Relaxed structures: In0.6875Al0.3125As/CdS0.375Se0.625 on InP(110)

Each layer is strained to the substrate's lattice, and an alloy is one quasirandom cell.

A superlattice of the two layers (Al10As32Cd32In22S12Se20), relaxed in r2SCAN:
128
Lattice="8.3226 0 0 0 11.77 0 0 0 34.4102" pbc="T T T"
As 6.247 4.42 1.007
As 2.075 4.468 1.047
As 2.083 10.299 1.002
In 4.171 0.023 1.106
In 8.302 5.969 1.103
In 8.309 0.013 1.218
In 4.182 5.959 1.209
As 6.231 10.232 1.196
As 4.158 1.552 3.206
In 6.249 3.088 3.246
As 8.224 7.557 3.162
In 2.089 8.969 3.241
In 2.072 3.093 3.259
As 4.263 7.503 3.34
Al 6.241 8.962 3.289
As 0.001 1.498 3.387
In 4.181 0.035 5.33
As 2.181 4.682 5.346
As 6.143 4.656 5.346
In 8.312 6.108 5.331
Al 8.308 0.045 5.378
Al 4.177 6.109 5.368
As 6.346 10.312 5.372
As 1.982 10.394 5.446
As 8.314 1.495 7.354
As 4.169 1.553 7.44
In 2.074 3.082 7.424
In 6.249 3.078 7.417
As 0.002 7.646 7.448
As 4.164 7.59 7.354
Al 2.084 8.958 7.437
Al 6.242 8.955 7.45
In 8.311 6.087 9.547
As 2.091 10.295 9.489
In 4.182 0.056 9.562
In 8.303 0.056 9.564
As 2.075 4.544 9.592
As 6.252 4.517 9.58
In 4.178 6.095 9.551
As 6.231 10.214 9.585
As 4.16 1.518 11.72
As 8.224 7.559 11.687
In 2.09 8.963 11.748
Al 6.24 8.957 11.722
As 0.001 1.461 11.804
In 2.075 3.069 11.757
In 6.247 3.065 11.757
As 4.264 7.501 11.783
Al 8.307 0.051 13.825
As 2.179 4.691 13.827
As 6.14 4.658 13.845
Al 4.176 6.12 13.813
In 8.307 6.117 13.846
As 6.346 10.311 13.808
In 4.183 0.039 13.87
As 1.98 10.401 13.947
As 8.321 1.487 15.798
In 2.085 3.034 15.847
As 4.154 7.562 15.798
Al 6.25 8.889 15.842
In 6.235 3.013 15.856
Al 2.073 8.903 15.892
As 4.158 1.518 16
As 0.006 7.593 15.986
Cd 4.092 5.926 17.832
Cd 0.072 5.904 17.949
Se 6.238 10.152 17.93
Cd 0.007 0.056 17.956
S 2.082 4.317 18.046
Se 2.082 10.137 17.999
Cd 4.153 0.027 18.093
Se 6.242 4.355 18.119
S 0.027 1.341 20.161
S 4.135 1.363 20.243
Cd 2.077 2.864 20.166
Se 4.135 7.137 20.195
Cd 6.239 8.675 20.153
Cd 6.249 2.773 20.256
Se 0.027 7.157 20.271
Cd 2.088 8.751 20.28
S 2.081 4.2 22.338
S 2.08 10.201 22.343
Se 6.242 10.184 22.309
Cd 0.054 11.716 22.286
Cd 4.106 11.71 22.337
S 6.242 4.208 22.35
Cd 0.002 5.647 22.408
Cd 4.159 5.654 22.362
Se 0.023 1.323 24.532
Cd 2.078 2.949 24.55
Cd 6.245 2.877 24.497
Se 0.022 7.176 24.543
Se 4.138 7.166 24.522
Cd 6.239 8.746 24.525
Cd 2.082 8.812 24.466
Se 4.139 1.335 24.556
S 2.081 4.223 26.744
Cd 0.06 5.746 26.745
Cd 4.1 5.753 26.745
Se 2.079 10.16 26.74
Se 6.243 10.166 26.749
Se 6.241 4.224 26.755
Cd 0.003 11.764 26.812
Cd 4.158 11.756 26.813
S 0.023 1.364 28.948
S 4.137 1.373 28.929
Cd 2.078 2.861 28.894
Cd 6.239 8.696 28.93
Cd 6.243 2.782 28.966
Se 4.136 7.143 28.973
Se 0.023 7.151 28.954
Cd 2.081 8.767 28.971
Cd 4.107 11.696 31.006
S 2.081 4.189 31.067
S 6.239 4.204 31.065
Cd 0.002 5.632 31.096
Cd 4.156 5.644 31.14
S 2.077 10.198 31.051
Se 6.241 10.181 31.099
Cd 0.051 11.707 31.052
Se 4.154 1.357 33.233
Se 0.005 7.242 33.196
Cd 2.082 8.886 33.233
Se 0.004 1.338 33.314
Cd 2.075 2.998 33.323
Cd 6.245 2.966 33.278
Se 4.152 7.226 33.275
Cd 6.237 8.856 33.394
